Relaxed point defects in CaV2O6 (C2/m)

Each is one defect in a periodic cell, named by the atoms that it adds and removes. Nearby atoms may have rearranged, and its site needn't be the most stable one. Unless it was free, the lattice is the bulk crystal's, which may come from another functional.

V in place of one O atom (Ca8O47V17, charge +5, atomic moments summing to 1.9 μB), loosely relaxed in r2SCAN:
72
Lattice="-7.2383 1.7896 6.7114 -6.7992 -3.5792 -6.5285 4.6792 -8.9481 -0.061" pbc="T T T"
O -5.428 -5.368 -5.609
O -3.143 -8.96 -4.488
O -3.145 -5.439 -4.383
V -0.052 -10.729 -4.189
V -4.789 -8.964 -4.155
V -4.785 -5.48 -4.015
O -7.877 -3.595 -3.802
O -5.124 -10.721 -3.575
O -5.073 -7.21 -3.608
O -5.018 -3.599 -3.521
O -1.649 -10.648 -2.874
O -6.576 -8.916 -2.93
O -1.676 -7.164 -2.94
O -6.318 -5.416 -2.665
V -2.076 -5.356 -2.477
V -6.534 -3.557 -2.513
V -6.828 -10.624 -2.372
V -2.098 -8.947 -2.408
V -6.741 -7.186 -2.265
O -3.701 -1.684 -2.098
O -3.698 -8.952 -1.983
O -8.395 -7.109 -1.984
O -3.675 -5.383 -1.994
O -1.178 -5.355 -1.049
O -1.285 -1.806 -1.004
O -1.251 -8.904 -0.943
O -6.194 -10.457 -0.837
O -6.053 -7.281 -0.736
O -10.77 -5.669 -0.677
O -6.23 -3.499 -0.685
Ca 0.016 -7.145 -0.054
Ca 0.034 -3.592 -0.052
Ca -4.688 -5.432 0.001
Ca -4.577 -1.726 -0.009
Ca -0.041 -0.076 0.025
Ca -4.57 -8.989 0.122
Ca -10.38 -3.526 0.089
Ca -9.067 -7.126 0.272
O -8.398 -4.836 0.388
O -8.414 -2.243 0.544
V -7.398 -3.562 0.771
O 1.418 -8.928 0.933
O -3.348 -7.078 0.913
O 1.266 -5.386 0.878
O -3.45 -3.59 0.944
O -8.107 -9.125 1.079
O -6.119 -4.987 1.731
O -6.071 -2.03 1.753
O -0.951 -7.247 2.05
O -1.017 -3.434 1.968
O -5.662 -9.016 2.134
V -2.589 -7.155 2.401
V -2.607 -3.566 2.392
V -2.809 0.052 2.598
O -7.563 -7.083 2.659
O -7.748 -3.566 2.794
O -7.659 -0.034 2.773
V -7.128 -5.424 3.039
O -2.825 -5.349 2.953
O -3.007 -1.809 2.988
V -7.182 -1.716 2.989
O -4.273 -7.146 3.658
O -4.433 -3.653 3.724
O -8.988 -1.777 3.754
O -4.158 -0.019 4.002
V -9.31 0.057 4.22
V -4.247 -5.372 4.261
V -4.398 -1.95 4.269
O -6.252 -1.727 4.442
O -1.675 -7.26 4.485
O -6.163 -5.466 4.457
O -3.7 -5.339 5.815

V in place of one O atom (Ca8O47V17, charge +7), loosely relaxed in r2SCAN:
72
Lattice="-7.2383 1.7896 6.7114 -6.7992 -3.5792 -6.5285 4.6792 -8.9481 -0.061" pbc="T T T"
O -5.423 -5.375 -5.582
O -3.141 -8.964 -4.457
O -3.121 -5.492 -4.427
V -0.01 -10.691 -4.168
V -4.787 -8.962 -4.115
V -4.731 -5.503 -4.018
O -7.84 -3.575 -3.832
O -5.097 -7.188 -3.569
O -5.127 -10.733 -3.519
O -4.979 -3.606 -3.516
O -6.58 -8.929 -2.899
O -1.673 -7.153 -2.934
O -1.703 -10.713 -2.84
O -6.449 -5.334 -2.615
V -6.471 -3.572 -2.569
V -2.089 -5.368 -2.474
V -6.836 -10.64 -2.363
V -2.097 -8.933 -2.415
V -6.797 -7.204 -2.276
O -3.716 -1.724 -2.102
O -3.689 -8.914 -1.975
O -8.437 -7.142 -1.958
O -3.712 -5.376 -2.04
O -1.22 -8.916 -0.98
O -1.233 -5.353 -1.032
O -1.303 -1.807 -0.987
O -6.297 -10.476 -0.798
O -6.076 -7.244 -0.767
O -10.778 -5.711 -0.718
O -6.219 -3.485 -0.74
Ca 0.047 -7.135 -0.08
Ca -4.638 -5.438 0.012
Ca -10.38 -3.554 0.043
Ca -0.013 -3.602 0.004
Ca -4.544 -1.718 0.018
Ca 0.03 -0.072 -0.001
Ca -4.627 -8.99 0.089
Ca -9.062 -7.116 0.301
O -8.386 -4.832 0.349
O -8.427 -2.245 0.468
V -7.404 -3.544 0.713
O 1.445 -8.898 0.945
O 1.27 -5.381 0.923
O -3.363 -3.582 0.922
O -3.369 -7.129 0.95
O -8.083 -9.108 1.12
O -6.124 -4.987 1.721
O -6.104 -2.017 1.742
O -0.933 -7.254 2
O -5.634 -8.978 2.142
O -0.975 -3.428 2.074
V -2.543 -7.161 2.401
V -2.598 -3.551 2.405
V -2.778 0.061 2.601
O -7.562 -7.072 2.726
O -7.778 -3.557 2.76
O -7.652 -0.035 2.845
O -2.838 -5.358 2.944
V -7.128 -5.385 3.025
O -3.005 -1.79 2.99
V -7.195 -1.718 2.987
O -4.366 -3.635 3.645
O -4.33 -7.117 3.717
O -9 -1.784 3.75
O -4.159 -0.054 4.028
V -4.256 -5.419 4.219
V -4.425 -1.954 4.248
V -9.315 0.017 4.244
O -1.703 -7.273 4.418
O -6.134 -5.354 4.444
O -6.234 -1.768 4.454
O -3.692 -5.353 5.753

V in place of one O atom (Ca8O47V17, charge -1, atomic moments summing to 3.8 μB), loosely relaxed in r2SCAN:
72
Lattice="-7.2383 1.7896 6.7114 -6.7992 -3.5792 -6.5285 4.6792 -8.9481 -0.061" pbc="T T T"
O -5.557 -5.326 -5.765
O -3.182 -9.002 -4.595
O -7.868 -3.581 -4.483
V -4.755 -5.505 -4.28
V -0.038 -10.7 -4.245
V -4.809 -8.988 -4.174
O -0.33 -8.952 -3.71
O -5.059 -7.211 -3.668
O -5.12 -10.71 -3.636
O -1.7 -10.792 -2.991
O -1.76 -7.235 -2.91
O -6.167 -5.108 -2.931
V -7.123 -3.513 -2.913
O -6.436 -8.948 -2.727
V -1.889 -5.379 -2.483
V -2.008 -8.976 -2.429
V -6.679 -7.093 -2.384
V -6.719 -10.685 -2.3
V -4.707 -3.697 -2.227
O -3.803 -2.152 -2.105
O -3.632 -9.03 -2.032
O 1.005 -7.149 -2.03
O -8.328 -7.022 -1.989
O -3.703 -5.13 -1.935
O -8.453 -3.584 -1.921
O -1.224 -9.023 -0.928
O -5.822 -7.069 -0.861
O -1.255 -5.38 -0.918
O -1.353 -1.78 -0.9
O -10.6 -5.372 -0.758
O -5.753 -3.606 -0.836
O -10.632 -1.836 -0.736
Ca -4.751 -8.927 -0.015
Ca -0.098 -7.154 -0.034
Ca -0.058 -3.564 -0.011
Ca -9.296 -7.195 0.078
Ca -4.692 -1.798 0.136
Ca -4.628 -5.444 0.211
Ca -9.352 -3.584 0.166
O 1.163 -8.914 0.801
O 1.176 -5.385 0.873
O -8.106 -9.063 0.991
O -3.373 -7.224 0.961
O -8.075 -5.397 0.993
O -3.364 -3.572 0.953
O -8.08 -1.752 0.983
O -5.611 -8.98 2.14
O -0.993 -7.141 2.086
O -0.966 -3.48 2.094
O -5.696 -5.35 2.188
O -10.309 -3.567 2.248
O -5.703 -1.803 2.168
V -2.949 0.01 2.44
V -2.623 -7.11 2.477
V -7.342 -5.406 2.51
V -2.616 -3.539 2.474
V -7.356 -1.776 2.5
O -2.895 -5.344 2.909
O -3.006 -1.803 2.921
O -7.612 -3.607 2.981
O -7.573 0.022 3.051
O -4.372 -0.006 3.748
O -4.316 -7.098 3.75
O -4.301 -3.589 3.779
O -8.894 -1.797 3.768
V -9.146 -0.01 4.218
V -4.609 -5.371 4.265
V -4.589 -1.826 4.279
O -1.571 -7.138 4.578
O -6.216 -1.825 4.681
O -3.812 -5.346 5.763
Ca -2.628 -7.163 6.593

V in place of one O atom (Ca8O47V17, charge -3), loosely relaxed in r2SCAN:
72
Lattice="-7.2383 1.7896 6.7114 -6.7992 -3.5792 -6.5285 4.6792 -8.9481 -0.061" pbc="T T T"
O -5.524 -5.363 -5.769
O -3.199 -9.032 -4.564
O -7.881 -3.533 -4.611
V -4.711 -5.463 -4.267
V -4.834 -8.96 -4.142
O -0.428 -8.976 -3.75
O -5.149 -10.708 -3.641
O -5.03 -7.169 -3.602
O -1.738 -7.221 -2.819
O -6.227 -5.087 -2.766
O -6.396 -8.897 -2.714
V -4.823 -3.572 -2.75
O -6.227 -2.076 -2.739
V -1.978 -5.399 -2.462
V -6.771 -10.707 -2.384
V -1.929 -9.08 -2.427
V -6.654 -7.053 -2.38
O 1.03 -7.147 -2.074
O -3.701 -4.975 -2.089
O -3.69 -2.195 -2.113
O -3.564 -9.119 -2.028
O -8.62 -3.55 -2.038
O -8.295 -7.036 -1.932
V -6.9 -3.59 -1.825
O -1.107 -9.097 -0.922
O -5.804 -6.989 -0.871
O -1.342 -5.416 -0.875
O -1.322 -1.716 -0.895
O -10.597 -5.451 -0.833
O -10.767 -1.764 -0.75
O -6.017 -3.595 -0.365
Ca -4.749 -8.924 -0.098
Ca -0.074 -7.184 -0.049
Ca -9.616 -3.585 0.04
Ca -0.186 -3.565 0.018
Ca -9.376 -7.184 0.09
Ca -4.467 -5.38 0.178
Ca -4.524 -1.779 0.215
O -8.084 -8.999 0.862
O 1.14 -8.852 0.945
O -3.363 -7.262 0.888
O 1.152 -5.333 0.902
O -3.199 -3.556 0.885
O -8.136 -1.815 0.921
O -8.196 -5.354 0.984
O -5.58 -8.944 2.016
O -0.983 -7.127 2.063
O -5.755 -5.397 2.099
O -10.275 -3.627 2.181
O -0.895 -3.474 2.205
O -5.715 -1.816 2.202
V -7.233 -8.883 2.335
V -2.631 -7.151 2.442
V -7.409 -1.8 2.443
V -7.4 -5.38 2.478
V -2.593 -3.543 2.503
V -2.635 0.019 2.483
O -2.958 -5.36 2.804
O -2.984 -1.761 2.839
O -7.655 -3.611 2.984
O -7.606 -0.02 2.988
O -4.325 -7.16 3.705
O -4.273 -3.593 3.702
O -8.818 -1.806 3.831
O -4.415 -0.003 3.844
V -4.587 -5.371 4.197
V -4.666 -1.786 4.214
V -9.185 -0.017 4.241
O -1.646 -7.097 4.46
O -6.239 -1.87 4.759
O -3.772 -5.373 5.691
Ca -2.509 -7.16 6.573

V in place of one O atom (Ca8O47V17, charge +2, atomic moments summing to 2.8 μB), loosely relaxed in r2SCAN:
72
Lattice="-7.2383 1.7896 6.7114 -6.7992 -3.5792 -6.5285 4.6792 -8.9481 -0.061" pbc="T T T"
O -5.678 -5.302 -5.746
O -3.091 -8.994 -4.399
V -0.393 -10.543 -4.309
O -3.458 -4.909 -4.314
V -4.76 -9.033 -4.15
V -5.082 -5.536 -4.204
O -7.788 -3.581 -4.214
O -5.096 -10.772 -3.697
O -4.972 -7.223 -3.694
O -1.72 -10.71 -3.002
O -6.49 -5.436 -2.953
O -6.41 -8.964 -2.865
O -1.775 -7.183 -2.904
V -3.783 -3.653 -2.83
V -6.894 -3.591 -2.543
V -6.735 -10.734 -2.371
V -2.088 -8.927 -2.383
V -6.776 -7.204 -2.353
V -1.679 -5.447 -2.278
O -3.522 -1.92 -1.997
O -8.375 -7.223 -1.903
O -3.65 -8.995 -1.837
O -3.402 -5.157 -1.815
O -8.156 -3.57 -1.503
O -5.339 -3.629 -1.543
O -1.147 -8.961 -0.982
O -5.95 -7.156 -0.883
O -0.976 -5.507 -0.779
O -10.699 -1.811 -0.794
O -1.16 -1.799 -0.766
O -10.775 -5.235 -0.726
Ca 4.562 -8.873 -0.065
Ca -4.739 -1.868 -0.057
Ca 0.237 -7.279 -0.017
Ca -4.68 -5.388 -0.014
Ca 0.085 -3.638 0.011
Ca -9.601 -7.069 0.075
Ca -4.869 -8.965 0.158
Ca -9.557 -3.503 0.346
O 1.429 -5.402 0.817
O -3.292 -0.168 0.836
O -8.312 -8.844 0.873
O -3.56 -7.202 0.996
O -8.259 -5.333 1.02
O -3.441 -3.562 0.95
O -8.176 -1.729 1.051
O -1.07 -7.123 1.936
O -5.752 -5.204 1.953
O -5.709 -1.78 2.024
O -1.036 -3.634 2.08
O -10.783 -0.585 2.275
V -2.663 -7.121 2.418
V -7.338 -5.306 2.43
V -2.682 -3.582 2.444
V -2.775 -0.07 2.42
V -7.304 -1.742 2.492
O -7.426 -7.097 2.879
O -3.012 -5.368 2.935
O -7.646 -3.535 2.962
O -2.932 -1.822 3.017
O -7.61 0.021 3.027
O -4.331 -0.004 3.671
O -4.338 -7.161 3.814
O -4.292 -3.561 3.832
O -8.979 -1.771 3.935
V -4.611 -5.348 4.244
V -4.609 -1.772 4.248
V -9.023 0.054 4.415
O -1.581 -7.139 4.501
O -6.272 -5.334 4.472
O -6.271 -1.783 4.532
O -4.021 -5.364 5.818

V in place of one O atom (Ca8O47V17, charge +4, atomic moments summing to 2.9 μB), loosely relaxed in r2SCAN:
72
Lattice="-7.2383 1.7896 6.7114 -6.7992 -3.5792 -6.5285 4.6792 -8.9481 -0.061" pbc="T T T"
O -5.43 -5.374 -5.611
O -3.138 -8.958 -4.484
O -3.149 -5.431 -4.378
V -0.055 -10.728 -4.186
V -4.788 -8.969 -4.156
V -4.792 -5.479 -4.012
O -7.871 -3.586 -3.818
O -5.121 -10.704 -3.584
O -5.062 -7.211 -3.609
O -5.03 -3.6 -3.535
O -1.632 -10.626 -2.858
O -6.574 -8.913 -2.929
O -1.67 -7.165 -2.939
O -6.294 -5.435 -2.642
V -6.58 -3.557 -2.563
V -2.066 -5.353 -2.476
V -6.812 -10.624 -2.374
V -2.093 -8.942 -2.394
V -6.735 -7.188 -2.249
O -3.691 -1.688 -2.094
O -3.695 -8.953 -1.973
O -8.383 -7.105 -1.958
O -3.661 -5.384 -1.986
O -1.164 -5.357 -1.05
O -1.27 -1.803 -0.998
O -1.256 -8.884 -0.921
O -6.177 -10.458 -0.837
O -6.038 -7.303 -0.721
O -10.768 -5.664 -0.673
O -6.246 -3.503 -0.682
Ca 0.032 -7.142 -0.048
Ca -4.716 -5.431 -0.018
Ca 0.024 -3.591 -0.039
Ca -4.603 -1.738 -0.028
Ca -0.033 -0.07 0.029
Ca -4.555 -8.994 0.136
Ca -10.373 -3.529 0.091
Ca -9.082 -7.124 0.277
O -8.402 -4.842 0.388
O -8.415 -2.245 0.548
V -7.388 -3.568 0.756
O 1.362 -8.936 0.898
O -3.366 -7.068 0.915
O 1.266 -5.376 0.872
O -3.465 -3.6 0.916
O -8.109 -9.114 1.077
O -6.116 -4.982 1.727
O -6.063 -2.027 1.75
O -0.959 -7.243 2.044
O -1.039 -3.441 1.98
O -5.664 -9.027 2.136
V -2.598 -7.153 2.403
V -2.645 -3.567 2.379
V -2.849 0.044 2.564
O -7.539 -7.086 2.67
O -7.748 -3.567 2.788
O -7.663 -0.027 2.781
V -7.121 -5.416 3.041
O -2.826 -5.353 2.957
O -3.005 -1.81 2.974
V -7.179 -1.724 2.983
O -4.275 -7.154 3.664
O -4.398 -3.65 3.673
O -8.987 -1.778 3.763
O -4.161 -0.019 4.001
V -9.298 0.059 4.225
V -4.247 -5.375 4.283
V -4.401 -1.95 4.269
O -6.245 -1.748 4.443
O -1.662 -7.257 4.489
O -6.152 -5.444 4.464
O -3.694 -5.339 5.842

V in place of one O atom (Ca8O47V17, charge +6, atomic moments summing to 1 μB), loosely relaxed in r2SCAN:
72
Lattice="-7.2383 1.7896 6.7114 -6.7992 -3.5792 -6.5285 4.6792 -8.9481 -0.061" pbc="T T T"
O -5.427 -5.354 -5.581
O -3.149 -8.96 -4.468
O -3.122 -5.477 -4.427
V -0.021 -10.695 -4.168
V -4.797 -8.956 -4.135
V -4.733 -5.491 -4.018
O -7.845 -3.589 -3.818
O -5.111 -10.721 -3.558
O -5.094 -7.179 -3.577
O -4.985 -3.604 -3.505
O -6.571 -8.923 -2.921
O -1.686 -7.148 -2.929
O -1.735 -10.73 -2.803
O -6.438 -5.346 -2.612
V -6.479 -3.575 -2.557
V -2.075 -5.343 -2.474
V -6.838 -10.647 -2.371
V -2.095 -8.922 -2.419
V -6.777 -7.215 -2.275
O -3.718 -1.705 -2.131
O -3.692 -8.895 -1.989
O -8.422 -7.146 -1.968
O -3.7 -5.359 -2.036
O -1.234 -8.915 -0.971
O -1.216 -5.347 -1.031
O -1.309 -1.798 -1
O -6.24 -10.457 -0.825
O -6.059 -7.266 -0.764
O -10.767 -5.684 -0.688
O -6.218 -3.511 -0.723
Ca 0.03 -7.138 -0.053
Ca -4.645 -5.436 0.01
Ca 0.003 -3.58 -0.036
Ca -10.372 -3.537 0.043
Ca -4.543 -1.728 -0.004
Ca -0.026 -0.064 0.008
Ca -4.574 -8.994 0.097
Ca -9.088 -7.13 0.288
O -8.383 -4.842 0.385
O -8.413 -2.256 0.484
V -7.392 -3.557 0.746
O 1.433 -8.918 0.945
O -3.339 -7.106 0.907
O 1.26 -5.364 0.902
O -3.396 -3.582 0.932
O -8.124 -9.125 1.135
O -6.116 -5.033 1.734
O -6.085 -2.043 1.737
O -0.941 -7.255 2.043
O -0.985 -3.431 2.029
O -5.659 -8.98 2.103
V -2.577 -7.161 2.395
V -2.595 -3.566 2.401
V -2.789 0.059 2.604
O -7.622 -7.1 2.748
O -7.751 -3.569 2.786
O -7.662 -0.039 2.789
O -2.825 -5.356 2.935
V -7.126 -5.408 3.043
O -2.988 -1.799 2.995
V -7.175 -1.717 2.99
O -4.287 -7.147 3.654
O -4.417 -3.648 3.694
O -8.99 -1.779 3.737
O -4.151 -0.02 4.012
V -9.304 0.067 4.216
V -4.242 -5.372 4.252
V -4.393 -1.957 4.261
O -6.246 -1.736 4.443
O -1.689 -7.273 4.462
O -6.161 -5.436 4.455
O -3.701 -5.338 5.807

V in place of one Ca atom (Ca7O48V17, charge +3), loosely relaxed in r2SCAN:
72
Lattice="-7.2383 1.7896 6.7114 -6.7992 -3.5792 -6.5285 4.6792 -8.9481 -0.061" pbc="T T T"
O -5.652 -5.059 -5.662
O -7.872 -3.622 -4.945
O -3.152 -8.979 -4.602
V -0.252 -10.823 -4.315
V -4.772 -8.961 -4.19
V -4.79 -5.334 -4.222
O -0.465 -8.984 -3.831
O -5.11 -7.135 -3.835
O -5.044 -10.779 -3.645
O -5.033 -3.555 -3.567
O -1.715 -10.761 -2.884
O -1.716 -7.166 -2.903
O -6.398 -8.962 -2.828
O -6.361 -5.366 -2.814
V -2.036 -8.981 -2.417
V -6.564 -10.737 -2.322
V -6.647 -7.163 -2.348
V -1.974 -5.328 -2.346
V -6.625 -3.615 -2.302
O -8.306 -3.595 -2.193
O -3.675 -8.924 -2.095
O -3.622 -5.363 -2.06
O -8.282 -7.158 -1.962
O 1.15 -7.211 -1.79
O -3.472 -1.786 -1.827
O -1.329 -8.965 -0.896
O -5.87 -7.175 -0.857
O -1.267 -5.337 -0.838
O -10.386 -1.738 -0.838
O -0.982 -1.43 -0.823
O -10.621 -5.351 -0.738
O -6.058 -3.605 -0.724
Ca -9.508 -7.28 -0.019
Ca -4.666 -5.36 0.043
Ca -9.237 -3.58 0.013
Ca -4.535 -8.912 0.072
Ca 0.12 -3.494 0.087
Ca -4.771 -1.8 0.128
Ca -0.203 -7.164 0.163
O -8.344 -9.292 0.901
O -3.251 -7.092 0.863
O -8.091 -5.418 0.937
O 1.241 -5.448 0.855
O 1.055 -8.952 1
O -3.487 -3.59 1.042
O -8.014 -1.789 1.033
O -5.887 -8.954 2.008
O -1.038 -3.568 2.046
O -10.427 -3.529 2.043
O -5.735 -5.343 2.312
O -5.674 -1.841 2.258
O -1.026 -7.152 2.366
V -2.701 -7.122 2.448
V -2.568 -0.033 2.359
V -7.534 -5.399 2.489
V -2.637 -3.559 2.497
V -7.327 -1.78 2.563
O -2.939 -5.377 2.99
O -7.686 -3.604 2.988
O -2.943 -1.771 2.964
O -7.631 0.027 2.987
O -4.346 -7.177 3.661
V -4.811 -5.36 3.907
O -4.395 0.035 3.907
O -4.274 -3.641 3.957
O -8.891 -1.724 3.954
V -4.608 -1.753 4.3
V -9.141 0.062 4.408
O -6.231 -1.805 4.696
O -1.437 -7.118 5.092
O -3.583 -5.861 5.799
V -2.577 -7.037 6.403

V in place of one Ca atom (Ca7O48V17, charge +2, atomic moments summing to 1 μB), loosely relaxed in r2SCAN:
72
Lattice="-7.2383 1.7896 6.7114 -6.7992 -3.5792 -6.5285 4.6792 -8.9481 -0.061" pbc="T T T"
O -5.691 -5.043 -5.681
O -7.894 -3.616 -4.972
O -3.159 -8.942 -4.633
V -0.24 -10.799 -4.322
V -4.773 -8.975 -4.208
V -4.809 -5.331 -4.237
O -5.145 -7.137 -3.875
O -0.451 -9.006 -3.778
O -5.011 -10.786 -3.68
O -5.032 -3.559 -3.58
O -1.736 -10.77 -2.883
O -1.652 -7.164 -2.87
O -6.379 -8.982 -2.816
O -6.359 -5.37 -2.837
V -2.014 -8.974 -2.424
V -6.628 -7.175 -2.356
V -1.968 -5.329 -2.352
V -6.621 -10.751 -2.267
V -6.624 -3.618 -2.315
O -8.298 -3.623 -2.187
O -3.664 -8.901 -2.132
O -3.613 -5.389 -2.051
O -8.251 -7.146 -1.954
O -3.51 -1.792 -1.874
O 1.095 -7.174 -1.769
O -1.35 -8.984 -0.879
O -5.835 -7.177 -0.875
O -1.258 -5.29 -0.839
O -10.351 -1.796 -0.842
O -1.036 -1.492 -0.832
O -10.596 -5.28 -0.732
O -6.061 -3.619 -0.73
Ca -4.517 -8.923 0.034
Ca -9.505 -7.28 -0.037
Ca -4.708 -5.37 0.114
Ca -9.121 -3.606 0.052
Ca 0.103 -3.49 0.084
Ca -4.79 -1.808 0.092
Ca -0.282 -7.15 0.156
O -3.254 -7.103 0.846
O 1.222 -5.466 0.845
O -8.373 -9.207 0.917
O 1.035 -8.942 0.962
O -7.999 -5.455 0.954
O -3.523 -3.57 1.021
O -8.002 -1.767 1.01
O -5.889 -8.961 1.945
O -1.086 -3.586 2.028
O -10.456 -3.546 2.011
O -5.676 -1.838 2.245
V -2.621 -0.005 2.341
V -2.731 -7.115 2.447
O -1.055 -7.135 2.363
O -5.698 -5.367 2.379
V -7.415 -5.402 2.513
V -2.683 -3.561 2.482
V -7.328 -1.777 2.551
O -2.963 -1.765 2.948
O -2.968 -5.368 2.957
O -7.691 -3.582 2.969
O -7.636 0.025 2.99
O -4.359 -7.186 3.657
O -4.369 0.046 3.835
O -8.918 -1.735 3.907
O -4.237 -3.626 4.033
V -4.659 -5.39 4.252
V -4.585 -1.742 4.311
V -9.158 0.054 4.402
O -6.207 -1.787 4.707
O -1.419 -7.148 5.11
O -3.627 -5.779 5.735
V -2.569 -7.102 6.513
